Relaxed surfaces of NiGa4Zn (P4/mmm)

Miller indices refer to the conventional cell with roughly a = 2.8 Å, c = 11.9 Å. A slab's termination, or an adsorbate's site, needn't be the most stable one. Unless it was free, the lattice is the bulk crystal's, which may come from another functional.

A (102) slab (20 Ga, 5 Ni and 5 Zn atoms), relaxed in PBEsol:
30
Lattice="2.8125 0 0 0 13.0059 0 0 0 25.3788" pbc="T T F"
Ga 1.406 0.684 7.223
Ga 1.406 7.498 7.517
Zn 0 5.337 7.632
Ga 1.406 3.154 7.716
Ni 0 11.869 7.852
Ga 1.406 9.935 8.139
Ga 1.406 12.498 9.733
Ga 1.406 6.245 9.952
Zn 0 4.076 10.147
Ni 0 10.544 10.214
Ga 1.406 1.915 10.295
Ga 1.406 8.624 10.712
Ga 1.406 11.283 12.137
Ga 1.406 5.051 12.444
Zn 0 2.854 12.689
Ni 0 9.357 12.689
Ga 1.406 0.657 12.935
Ga 1.406 7.431 13.242
Ga 1.406 10.089 14.667
Ga 1.406 3.793 15.084
Zn 0 1.632 15.232
Ni 0 8.17 15.164
Ga 1.406 12.469 15.427
Ga 1.406 6.216 15.645
Ga 1.406 8.778 17.239
Ni 0 6.844 17.527
Zn 0 0.371 17.747
Ga 1.406 2.553 17.663
Ga 1.406 11.215 17.862
Ga 1.406 5.024 18.156

A (100) slab (20 Ga, 5 Ni and 5 Zn atoms), relaxed in PBEsol:
30
Lattice="2.8125 0 0 0 11.7266 0 0 0 28.0426" pbc="T T F"
Ga 1.406 7.295 6.842
Ga 1.406 9.767 7.463
Zn 0 5.587 8.288
Ni 0 11.286 8.671
Ga 1.406 3.804 9.588
Ga 1.406 7.517 9.647
Ga 1.406 1.271 9.656
Ga 1.406 9.974 10.17
Zn 0 5.764 11.125
Ni 0 11.629 11.314
Ga 1.406 1.487 12.52
Ga 1.406 3.989 12.541
Ga 1.406 7.653 12.559
Ga 1.406 10.157 12.796
Ni 0 0 14.021
Zn 0 5.863 14.021
Ga 1.406 1.569 15.247
Ga 1.406 4.073 15.484
Ga 1.406 7.738 15.502
Ga 1.406 10.24 15.523
Ni 0 0.097 16.729
Zn 0 5.962 16.918
Ga 1.406 1.753 17.873
Ga 1.406 4.209 18.396
Ga 1.406 10.456 18.386
Ga 1.406 7.922 18.454
Ni 0 0.441 19.372
Zn 0 6.139 19.754
Ga 1.406 1.96 20.58
Ga 1.406 4.431 21.201

A (001) slab (4 Ga, 1 Ni and 1 Zn atoms), relaxed in PBEsol with the first 2 atoms held:
6
Lattice="2.8125 0 0 0 2.8125 0 0 0 23.1912" pbc="T T F"
Ga 1.406 1.406 10.725
Ga 1.406 1.406 13.24
Ga 1.406 1.406 6.858
Zn 0 0 8.901
Ni 0 0 14.703
Ga 1.406 1.406 16.218
